Relaxed structures from a DFT study of Ta at the Σ7 (21-30)[0001] symmetric tilt grain boundary in hcp Ru

They can include metastable forms and reference structures, such as a clean host or a free molecule. Learned potentials proposed many of the starting structures, and made any amorphous part.

A slab (Ru107Ta, net moment 3.5 μB), relaxed in r2SCAN with the first 16 atoms held:
108
Lattice="4.2623 7.1544 0 -4.2623 7.1544 0 0 0 36.46" pbc="T T F"
Ru 1.067 2.347 16.278
Ru 1.067 9.502 16.278
Ru -1.064 6.462 17.182
Ru 3.198 6.462 17.182
Ru 1.067 4.999 17.436
Ru 1.067 12.153 17.436
Ru -1.064 8.826 17.639
Ru 3.198 8.826 17.639
Ru 1.067 2.718 18.807
Ru -1.064 4.32 18.838
Ru 1.067 9.873 18.807
Ru -1.064 11.473 18.838
Ru -3.195 7.293 19.244
Ru 1.067 7.293 19.244
Ru -1.064 8.841 20.022
Ru 3.198 8.842 20.022
Ru -1.093 4.442 6.479
Ru -1.035 11.596 6.479
Ta 1.067 2.937 6.739
Ru 1.067 10.017 6.749
Ru -1.053 6.93 7.321
Ru 3.187 6.93 7.321
Ru -3.195 5.445 7.588
Ru 1.067 5.456 7.577
Ru -1.05 2.342 8.127
Ru -1.078 9.496 8.127
Ru -3.195 7.964 8.421
Ru 1.067 8.014 8.427
Ru -1.068 4.93 9.018
Ru -1.061 12.084 9.018
Ru 1.067 3.433 9.317
Ru 1.067 10.57 9.294
Ru -1.063 7.468 9.9
Ru 3.197 7.468 9.9
Ru -3.195 5.95 10.232
Ru 1.067 5.947 10.222
Ru -1.061 2.876 10.798
Ru -1.067 10.031 10.798
Ru -3.195 8.492 11.061
Ru 1.067 8.496 11.065
Ru -1.063 5.436 11.727
Ru 3.197 5.436 11.727
Ru 1.067 3.91 12.006
Ru 1.067 11.065 11.986
Ru -1.063 7.98 12.534
Ru 3.197 7.98 12.534
Ru -3.195 6.453 12.911
Ru 1.067 6.459 12.909
Ru -1.068 3.384 13.45
Ru -1.06 10.538 13.45
Ru 1.067 1.853 13.683
Ru 1.067 9.005 13.683
Ru -1.065 5.927 14.389
Ru 3.199 5.927 14.389
Ru 1.067 4.398 14.674
Ru 1.067 11.556 14.682
Ru -1.065 8.485 15.118
Ru 3.199 8.485 15.118
Ru -3.195 6.969 15.554
Ru 1.067 6.969 15.553
Ru -1.063 3.917 16.165
Ru -1.065 11.071 16.165
Ru 1.067 4.815 20.315
Ru 1.067 11.969 20.315
Ru -1.064 6.302 20.595
Ru 3.198 6.302 20.595
Ru 1.067 2.236 21.374
Ru 1.067 9.39 21.374
Ru -1.064 3.785 21.546
Ru -1.064 10.939 21.546
Ru -3.195 6.845 22.091
Ru 1.067 6.845 22.091
Ru -1.064 8.362 22.531
Ru 3.198 8.362 22.531
Ru 1.067 4.296 23.026
Ru 1.067 11.45 23.026
Ru -1.064 5.835 23.304
Ru 3.198 5.835 23.304
Ru -3.195 8.878 23.977
Ru 1.067 8.878 23.977
Ru -1.064 3.266 24.227
Ru -1.064 10.42 24.227
Ru -3.195 6.339 24.779
Ru 1.067 6.339 24.779
Ru -1.064 7.861 25.15
Ru 3.198 7.861 25.15
Ru 1.067 3.784 25.695
Ru 1.067 10.938 25.695
Ru -1.064 5.31 25.961
Ru -1.064 12.464 25.961
Ru -3.195 8.41 26.613
Ru 1.067 8.41 26.614
Ru -1.064 2.785 26.908
Ru -1.064 9.94 26.908
Ru -3.196 5.826 27.437
Ru 1.067 5.826 27.437
Ru -1.064 7.34 27.794
Ru 3.198 7.34 27.794
Ru 1.067 3.287 28.35
Ru 1.067 10.442 28.35
Ru -1.064 4.814 28.642
Ru -1.064 11.968 28.642
Ru -3.195 7.732 29.193
Ru 1.067 7.732 29.193
Ru -1.064 2.22 29.443
Ru -1.064 9.374 29.443
Ru -3.195 5.501 29.959
Ru 1.067 5.501 29.958

A slab (Ru107Ta, net moment 3.9 μB), relaxed in r2SCAN with the first 16 atoms held:
108
Lattice="4.2623 7.1544 0 -4.2623 7.1544 0 0 0 36.46" pbc="T T F"
Ru 1.067 2.347 16.278
Ru 1.067 9.502 16.278
Ru -1.064 6.462 17.182
Ru 3.198 6.462 17.182
Ru 1.067 4.999 17.436
Ru 1.067 12.153 17.436
Ru -1.064 8.826 17.639
Ru 3.198 8.826 17.639
Ru 1.067 2.718 18.807
Ru -1.064 4.32 18.838
Ru 1.067 9.873 18.807
Ru -1.064 11.473 18.838
Ru -3.195 7.293 19.244
Ru 1.067 7.293 19.244
Ru -1.064 8.841 20.022
Ru 3.198 8.842 20.022
Ru -1.064 4.443 6.503
Ru -1.064 11.597 6.503
Ru 1.067 2.882 6.757
Ru 1.067 10.037 6.757
Ru -1.064 6.93 7.323
Ru 3.198 6.93 7.323
Ru -3.195 5.443 7.581
Ru 1.067 5.443 7.581
Ru -1.064 2.341 8.143
Ru -1.064 9.495 8.143
Ru -3.195 8.003 8.432
Ru 1.067 8.004 8.432
Ru -1.064 4.934 9.028
Ru -1.064 12.088 9.028
Ru 1.067 3.41 9.303
Ru 1.067 10.565 9.303
Ru -1.064 7.469 9.899
Ru 3.198 7.469 9.899
Ru -3.195 5.951 10.221
Ru 1.067 5.951 10.221
Ru -1.064 2.875 10.799
Ru -1.064 10.03 10.799
Ru -3.195 8.494 11.066
Ru 1.067 8.494 11.066
Ru -1.064 5.438 11.723
Ru 3.198 5.438 11.723
Ru 1.067 3.908 11.99
Ru 1.067 11.062 11.99
Ru -1.064 7.979 12.538
Ru 3.198 7.979 12.538
Ru -3.195 6.455 12.91
Ru 1.067 6.455 12.91
Ru -1.064 3.386 13.449
Ru -1.064 10.541 13.45
Ru 1.067 1.853 13.683
Ru 1.067 9.008 13.683
Ru -1.064 5.928 14.391
Ru 3.198 5.928 14.391
Ru 1.067 4.403 14.684
Ru 1.067 11.557 14.684
Ru -1.064 8.488 15.116
Ru 3.198 8.488 15.116
Ru -3.195 6.971 15.552
Ru 1.067 6.971 15.552
Ru -1.064 3.916 16.168
Ru -1.064 11.07 16.168
Ru 1.068 4.813 20.319
Ru 1.066 11.967 20.319
Ru -1.064 6.302 20.595
Ru 3.198 6.301 20.596
Ru 1.066 2.236 21.375
Ru 1.068 9.39 21.375
Ru -1.064 3.783 21.55
Ru -1.064 10.937 21.555
Ru -3.194 6.844 22.089
Ru 1.065 6.844 22.089
Ru -1.064 8.359 22.527
Ru 3.198 8.361 22.528
Ru 1.066 4.296 23.027
Ru 1.068 11.45 23.027
Ru -1.064 5.833 23.303
Ru 3.198 5.837 23.308
Ru -3.195 8.88 23.975
Ru 1.066 8.88 23.975
Ru -1.064 3.267 24.233
Ru -1.064 10.423 24.216
Ru -3.194 6.338 24.785
Ru 1.066 6.338 24.785
Ru 3.198 7.867 25.141
Ru -1.064 7.861 25.151
Ru 1.07 3.782 25.7
Ru 1.063 10.937 25.7
Ru -1.064 5.301 25.959
Ru -1.064 12.46 25.965
Ru -3.196 8.413 26.618
Ru 1.067 8.412 26.618
Ru -1.064 2.773 26.923
Ru -1.064 9.924 26.889
Ru -3.193 5.828 27.436
Ru 1.065 5.828 27.436
Ru -1.064 7.337 27.789
Ru 3.198 7.35 27.755
Ru 1.086 3.28 28.382
Ru 1.048 10.435 28.382
Ru -1.064 4.812 28.66
Ru -1.064 12.014 28.695
Ru -3.246 7.741 29.209
Ru 1.117 7.741 29.21
Ru -1.064 2.236 29.458
Ta -1.064 9.324 29.454
Ru -3.183 5.506 29.967
Ru 1.054 5.507 29.967

A slab (Ru107Ta, net moment 6.5 μB), relaxed in r2SCAN with the first 16 atoms held:
108
Lattice="4.2623 7.1544 0 -4.2623 7.1544 0 0 0 36.46" pbc="T T F"
Ru 1.067 2.347 16.278
Ru 1.067 9.502 16.278
Ru -1.064 6.462 17.182
Ru 3.198 6.462 17.182
Ru 1.067 4.999 17.436
Ru 1.067 12.153 17.436
Ru -1.064 8.826 17.639
Ru 3.198 8.826 17.639
Ru 1.067 2.718 18.807
Ru -1.064 4.32 18.838
Ru 1.067 9.873 18.807
Ru -1.064 11.473 18.838
Ru -3.195 7.293 19.244
Ru 1.067 7.293 19.244
Ru -1.064 8.841 20.022
Ru 3.198 8.842 20.022
Ru -1.064 4.421 6.487
Ru -1.064 11.549 6.472
Ru 1.077 2.884 6.756
Ru 1.057 10.038 6.756
Ta 3.198 6.988 7.232
Ru -1.064 6.922 7.324
Ru -3.192 5.436 7.577
Ru 1.064 5.436 7.577
Ru -1.064 2.383 8.131
Ru -1.064 9.494 8.14
Ru -3.198 8.006 8.425
Ru 1.07 8.006 8.425
Ru -1.064 4.943 9.047
Ru -1.064 12.098 9.041
Ru 1.072 3.412 9.306
Ru 1.062 10.566 9.306
Ru -1.064 7.453 9.896
Ru 3.198 7.454 9.907
Ru -3.2 5.951 10.214
Ru 1.072 5.951 10.214
Ru -1.064 2.875 10.8
Ru -1.064 10.028 10.799
Ru -3.197 8.491 11.069
Ru 1.068 8.491 11.069
Ru -1.064 5.442 11.72
Ru 3.198 5.44 11.712
Ru 1.068 3.909 11.989
Ru 1.066 11.063 11.989
Ru -1.064 7.982 12.536
Ru 3.198 7.983 12.546
Ru -3.195 6.457 12.911
Ru 1.067 6.457 12.911
Ru -1.064 3.389 13.453
Ru -1.064 10.54 13.451
Ru 1.067 1.855 13.683
Ru 1.067 9.01 13.683
Ru -1.064 5.928 14.392
Ru 3.198 5.928 14.396
Ru 1.068 4.404 14.686
Ru 1.066 11.558 14.686
Ru -1.064 8.49 15.115
Ru 3.198 8.488 15.111
Ru -3.193 6.971 15.551
Ru 1.065 6.971 15.551
Ru -1.064 3.916 16.166
Ru -1.064 11.07 16.166
Ru 1.067 4.814 20.317
Ru 1.067 11.969 20.317
Ru -1.064 6.302 20.596
Ru 3.198 6.302 20.596
Ru 1.067 2.236 21.374
Ru 1.067 9.39 21.374
Ru -1.064 3.785 21.547
Ru -1.064 10.939 21.547
Ru -3.195 6.845 22.092
Ru 1.067 6.845 22.091
Ru -1.064 8.362 22.531
Ru 3.198 8.362 22.531
Ru 1.067 4.296 23.027
Ru 1.067 11.45 23.027
Ru -1.064 5.835 23.305
Ru 3.198 5.835 23.305
Ru -3.196 8.877 23.977
Ru 1.067 8.877 23.977
Ru -1.064 3.266 24.227
Ru -1.064 10.42 24.228
Ru -3.196 6.338 24.78
Ru 1.067 6.338 24.78
Ru -1.064 7.86 25.15
Ru 3.198 7.86 25.15
Ru 1.067 3.783 25.695
Ru 1.067 10.938 25.695
Ru -1.064 5.309 25.962
Ru -1.064 12.463 25.962
Ru -3.196 8.409 26.614
Ru 1.067 8.409 26.614
Ru -1.064 2.785 26.909
Ru -1.064 9.939 26.909
Ru -3.196 5.826 27.438
Ru 1.067 5.826 27.438
Ru -1.064 7.34 27.794
Ru 3.198 7.34 27.795
Ru 1.067 3.287 28.351
Ru 1.067 10.441 28.351
Ru -1.064 4.813 28.643
Ru -1.064 11.967 28.643
Ru -3.195 7.732 29.194
Ru 1.066 7.732 29.194
Ru -1.064 2.219 29.444
Ru -1.064 9.374 29.444
Ru -3.196 5.501 29.958
Ru 1.067 5.501 29.959

A slab (Ru107Ta, net moment 4.8 μB), relaxed in r2SCAN with the first 16 atoms held:
108
Lattice="4.2623 7.1544 0 -4.2623 7.1544 0 0 0 36.46" pbc="T T F"
Ru 1.067 2.347 16.278
Ru 1.067 9.502 16.278
Ru -1.064 6.462 17.182
Ru 3.198 6.462 17.182
Ru 1.067 4.999 17.436
Ru 1.067 12.153 17.436
Ru -1.064 8.826 17.639
Ru 3.198 8.826 17.639
Ru 1.067 2.718 18.807
Ru -1.064 4.32 18.838
Ru 1.067 9.873 18.807
Ru -1.064 11.473 18.838
Ru -3.195 7.293 19.244
Ru 1.067 7.293 19.244
Ru -1.064 8.841 20.022
Ru 3.198 8.842 20.022
Ru -1.064 4.442 6.504
Ru -1.064 11.597 6.504
Ru 1.067 2.882 6.757
Ru 1.067 10.036 6.757
Ru -1.064 6.93 7.323
Ru 3.198 6.93 7.323
Ru -3.195 5.443 7.582
Ru 1.067 5.443 7.582
Ru -1.064 2.341 8.143
Ru -1.064 9.495 8.143
Ru -3.195 8.003 8.433
Ru 1.067 8.003 8.433
Ru -1.064 4.934 9.028
Ru -1.064 12.088 9.028
Ru 1.067 3.41 9.304
Ru 1.067 10.565 9.304
Ru -1.064 7.469 9.899
Ru 3.198 7.469 9.899
Ru -3.195 5.951 10.222
Ru 1.067 5.951 10.222
Ru -1.064 2.875 10.799
Ru -1.064 10.029 10.799
Ru -3.195 8.494 11.066
Ru 1.067 8.493 11.066
Ru -1.064 5.438 11.724
Ru 3.198 5.438 11.724
Ru 1.067 3.908 11.991
Ru 1.067 11.062 11.991
Ru -1.064 7.978 12.538
Ru 3.198 7.978 12.538
Ru -3.195 6.455 12.911
Ru 1.067 6.455 12.911
Ru -1.064 3.386 13.45
Ru -1.064 10.541 13.45
Ru 1.067 1.853 13.684
Ru 1.067 9.008 13.684
Ru -1.064 5.928 14.391
Ru 3.198 5.928 14.391
Ru 1.067 4.403 14.684
Ru 1.067 11.557 14.684
Ru -1.064 8.488 15.117
Ru 3.198 8.488 15.117
Ru -3.195 6.971 15.552
Ru 1.067 6.971 15.552
Ru -1.064 3.915 16.168
Ru -1.064 11.07 16.168
Ru 1.066 4.815 20.316
Ru 1.067 11.969 20.316
Ru -1.064 6.301 20.588
Ru 3.198 6.302 20.591
Ru 1.067 2.238 21.372
Ru 1.067 9.393 21.372
Ru -1.064 3.784 21.546
Ru -1.064 10.941 21.544
Ru -3.196 6.845 22.09
Ru 1.067 6.845 22.09
Ru -1.064 8.367 22.53
Ru 3.198 8.366 22.532
Ru 1.067 4.295 23.027
Ru 1.066 11.449 23.027
Ru -1.064 5.833 23.311
Ru 3.198 5.837 23.309
Ru -3.195 8.877 23.976
Ru 1.067 8.877 23.976
Ru -1.064 3.264 24.231
Ru -1.064 10.416 24.23
Ru -3.188 6.342 24.787
Ru 1.059 6.342 24.787
Ru 3.198 7.848 25.133
Ru -1.064 7.854 25.127
Ru 1.066 3.786 25.695
Ru 1.067 10.941 25.695
Ru -1.064 12.467 25.945
Ru -1.064 5.308 25.962
Ru -3.208 8.41 26.61
Ru 1.079 8.41 26.61
Ru -1.064 2.788 26.922
Ru -1.064 9.954 26.918
Ru -3.229 5.799 27.456
Ru 1.101 5.799 27.456
Ru 3.198 7.33 27.768
Ta -1.064 7.384 27.914
Ru 1.081 3.276 28.355
Ru 1.053 10.43 28.355
Ru -1.064 4.756 28.648
Ru -1.064 11.975 28.664
Ru -3.257 7.759 29.255
Ru 1.128 7.759 29.255
Ru -1.064 2.232 29.445
Ru -1.064 9.408 29.506
Ru -3.185 5.48 29.965
Ru 1.056 5.48 29.965

A slab (Ru107Ta, net moment 6.3 μB), relaxed in r2SCAN with the first 16 atoms held:
108
Lattice="4.2623 7.1544 0 -4.2623 7.1544 0 0 0 36.46" pbc="T T F"
Ru 1.067 2.347 16.278
Ru 1.067 9.502 16.278
Ru -1.064 6.462 17.182
Ru 3.198 6.462 17.182
Ru 1.067 4.999 17.436
Ru 1.067 12.153 17.436
Ru -1.064 8.826 17.639
Ru 3.198 8.826 17.639
Ru 1.067 2.718 18.807
Ru -1.064 4.32 18.838
Ru 1.067 9.873 18.807
Ru -1.064 11.473 18.838
Ru -3.195 7.293 19.244
Ru 1.067 7.293 19.244
Ru -1.064 8.841 20.022
Ru 3.198 8.842 20.022
Ru -1.064 4.443 6.503
Ru -1.064 11.597 6.503
Ru 1.067 2.883 6.757
Ru 1.067 10.037 6.757
Ru -1.064 6.93 7.323
Ru 3.198 6.93 7.323
Ru -3.195 5.443 7.581
Ru 1.067 5.443 7.581
Ru -1.064 2.341 8.142
Ru -1.064 9.496 8.142
Ru -3.195 8.004 8.432
Ru 1.067 8.004 8.432
Ru -1.064 4.934 9.028
Ru -1.064 12.088 9.028
Ru 1.067 3.41 9.303
Ru 1.067 10.565 9.303
Ru -1.064 7.469 9.899
Ru 3.198 7.469 9.899
Ru -3.195 5.951 10.221
Ru 1.067 5.951 10.221
Ru -1.064 2.875 10.799
Ru -1.064 10.03 10.799
Ru -3.195 8.494 11.066
Ru 1.067 8.494 11.066
Ru -1.064 5.438 11.723
Ru 3.198 5.438 11.723
Ru 1.067 3.908 11.99
Ru 1.067 11.062 11.99
Ru -1.064 7.978 12.538
Ru 3.198 7.979 12.538
Ru -3.195 6.455 12.91
Ru 1.067 6.455 12.911
Ru -1.064 3.387 13.449
Ru -1.064 10.541 13.449
Ru 1.067 1.854 13.683
Ru 1.067 9.008 13.683
Ru -1.064 5.929 14.391
Ru 3.198 5.928 14.391
Ru 1.067 4.403 14.684
Ru 1.067 11.557 14.684
Ru -1.064 8.488 15.116
Ru 3.198 8.488 15.116
Ru -3.195 6.971 15.552
Ru 1.067 6.971 15.552
Ru -1.064 3.916 16.168
Ru -1.064 11.07 16.167
Ru 1.067 4.814 20.319
Ru 1.067 11.968 20.319
Ru -1.064 6.303 20.601
Ru 3.198 6.302 20.604
Ru 1.068 2.232 21.372
Ru 1.066 9.387 21.372
Ru -1.064 3.782 21.545
Ru -1.064 10.936 21.544
Ru -3.196 6.843 22.096
Ru 1.067 6.843 22.096
Ru -1.064 8.356 22.53
Ru 3.198 8.359 22.526
Ru 1.067 4.295 23.026
Ru 1.066 11.449 23.026
Ru -1.064 5.832 23.305
Ru 3.198 5.832 23.306
Ru -3.196 8.874 23.977
Ru 1.067 8.874 23.977
Ru -1.064 3.265 24.227
Ru -1.064 10.42 24.232
Ru -3.196 6.33 24.783
Ru 1.067 6.33 24.783
Ru 3.198 7.858 25.146
Ru -1.064 7.863 25.153
Ru 1.076 3.779 25.7
Ru 1.058 10.933 25.7
Ru -1.064 5.292 25.953
Ru -1.064 12.452 25.965
Ru -3.191 8.404 26.613
Ru 1.063 8.404 26.613
Ru -1.064 2.783 26.877
Ru -1.064 9.95 26.894
Ru -3.167 5.836 27.448
Ru 1.038 5.836 27.448
Ru -1.064 7.341 27.798
Ru 3.198 7.363 27.766
Ru 1.049 3.271 28.356
Ru 1.085 10.426 28.356
Ru -1.064 4.787 28.624
Ta -1.065 12.07 28.878
Ru -3.19 7.72 29.197
Ru 1.061 7.72 29.197
Ru -1.065 2.212 29.447
Ru -1.064 9.373 29.436
Ru -3.094 5.493 30.024
Ru 0.965 5.492 30.024
